Relaxed surfaces of KCs3Na2Y2O2F10 (Immm)

Miller indices refer to the conventional cell with roughly a = 6.2 Å, b = 6.4 Å, c = 18.1 Å. A slab's termination, or an adsorbate's site, needn't be the most stable one. Unless it was free, the lattice is the bulk crystal's, which may come from another functional.

A (110) slab (9 Cs, 30 F, 3 K, 6 Na, 6 O and 6 Y atoms), relaxed in r2SCAN+rVV10 with the first 20 atoms held:
60
Lattice="8.8593 0 0 -4.4296 9.1999 0 0 0 27.9883" pbc="T T F"
K 0 0 12.635
Cs 4.43 0 12.635
F 6.629 2.307 12.62
Cs 0 4.587 12.635
Cs 4.43 4.613 12.635
F 2.199 6.893 12.62
F 2.231 2.307 12.65
F -2.199 6.893 12.65
O 1.704 0 14.331
Y 2.225 2.169 14.85
F 4.424 2.307 14.834
Na 6.655 2.636 14.85
F 2.225 4.363 14.85
F -2.205 4.837 14.85
Na 2.225 6.564 14.85
F -0.005 6.893 14.834
Y -2.205 7.031 14.85
F 0.026 2.307 14.865
F 4.455 6.893 14.865
O 2.747 0 15.369
Cs 0.317 0 8.055
F 6.752 2.622 8.246
F 2.323 6.578 8.246
F 2.417 1.97 8.308
Cs 4.353 4.408 8.291
Cs -0.077 4.791 8.291
F -2.013 7.23 8.308
K 4.09 0 8.568
O 6.616 0 9.543
F 4.503 2.129 10.405
F 0.028 2.167 10.448
Y 6.704 2.153 10.384
Na 2.234 2.568 10.431
Na -2.196 6.632 10.431
Y 2.275 7.047 10.384
F 4.457 7.033 10.448
F 0.074 7.071 10.405
F 6.652 4.388 10.463
F 2.223 4.812 10.463
O 6.825 0 11.018
Cs 0.045 0 16.995
F 2.16 2.321 17.059
F 6.647 2.392 17.092
Cs -0.035 4.612 17.075
Cs 4.395 4.588 17.075
F 2.217 6.808 17.092
F -2.27 6.879 17.059
K 4.028 0 17.525
O 6.448 0 18.58
Y 6.566 2.122 19.211
F 4.366 2.165 19.169
Na 2.12 2.744 19.24
Na -2.31 6.456 19.24
F -0.063 7.035 19.169
Y 2.136 7.078 19.211
F -0.114 2.182 19.254
F 4.315 7.018 19.254
F 6.537 4.281 19.385
F 2.108 4.919 19.385
O 6.472 0 20.08

A (112) slab (9 Cs, 30 F, 3 K, 6 Na, 6 O and 6 Y atoms), relaxed in r2SCAN+rVV10 with the first 21 atoms held:
60
Lattice="8.8593 0 0 -0.0206 10.2108 0 0 0 29.2374" pbc="T T F"
Na 6.655 1.414 12.316
F 2.225 2.971 13.065
Cs 0 8.289 13.168
K 4.43 8.289 13.168
F 6.655 3.397 13.27
Na 2.225 4.954 14.02
F -0.005 5.257 14.149
F 6.681 0.15 14.182
F 2.22 0.163 14.155
F 4.455 5.243 14.177
Y 6.655 5.374 14.222
O 6.133 7.553 14.696
Cs 0.021 2.235 15.169
Cs 4.45 2.211 15.158
O 7.176 7.103 15.631
F 6.649 4.296 16.144
Y 6.655 9.283 16.104
F -0.005 9.413 16.15
F 2.251 4.283 16.172
F 4.455 9.4 16.178
Na 2.225 9.703 16.307
F 2.18 8.765 8.457
Cs 4.462 0.297 8.986
K 0.182 0.025 9.458
F 2.254 5.377 9.497
F 4.558 7.198 10.031
F 2.156 1.849 10.093
Y 2.335 7.422 10.134
F 0.07 7.287 10.179
Na 6.707 7.617 10.458
F 6.743 9.834 10.576
Cs 0.19 4.302 11.155
Cs 4.359 4.361 11.181
O 3.15 9.334 11.223
O 1.675 9.265 11.279
F 4.46 1.528 12.04
Y 2.299 1.034 12.106
F 0.08 1.346 12.055
F 6.687 6.154 12.156
F 2.385 6.49 12.217
K 0.072 5.879 16.984
Cs 4.432 6.358 17.042
F 6.67 1.041 17.123
F 2.233 1.485 17.173
Na 6.645 3.066 17.907
F 0.008 3.355 18.068
F 2.217 8.402 18.147
F 4.446 3.311 18.18
F 6.522 8.556 18.181
Y 2.235 3.392 18.331
O 2.101 5.598 18.565
Cs 0.131 0.184 19.167
Cs 4.265 0.192 19.236
F 2.181 1.991 19.925
F 8.78 7.334 19.939
O 2.107 5.027 19.951
Y 2.132 7.265 19.999
F 4.357 7.32 20.022
Na 6.581 7.366 19.967
F 2.12 9.111 21.018

A (001) slab (6 Cs, 20 F, 2 K, 4 Na, 4 O and 4 Y atoms), relaxed in r2SCAN+rVV10 with the first 20 atoms held:
40
Lattice="6.279 0 0 0 6.2499 0 0 0 33.0521" pbc="T T F"
K 0 0 13.027
O 2.404 0 13.027
O 3.875 0 13.027
Cs 3.14 3.125 13.027
Y 3.14 0 15.195
F 1.592 1.563 15.333
F 4.687 1.563 15.333
F 1.592 4.687 15.333
F 4.687 4.687 15.333
Na 0 3.125 15.662
F 3.14 0 17.39
Cs 0 0 17.613
Cs 3.14 3.125 17.64
F 0 3.125 17.863
Na 3.14 0 19.591
F 1.548 1.562 19.92
F 4.731 1.562 19.92
F 1.548 4.688 19.92
F 4.731 4.688 19.92
Y 0 3.125 20.058
F 0 3.125 8.168
Cs 0 0 8.489
Cs 3.14 3.125 8.465
F 3.14 0 8.663
Na 0 3.125 10.325
F 1.593 1.561 10.712
F 4.686 1.561 10.712
F 1.593 4.689 10.712
F 4.686 4.689 10.712
Y 3.14 0 10.852
Cs 0 0 22.157
O 0.742 3.125 22.264
O 5.537 3.125 22.264
K 3.14 3.125 22.928
Y 0 3.125 24.359
F 1.55 1.613 24.622
F 4.729 1.613 24.622
F 1.55 4.637 24.622
F 4.729 4.637 24.622
Na 3.14 0 24.982
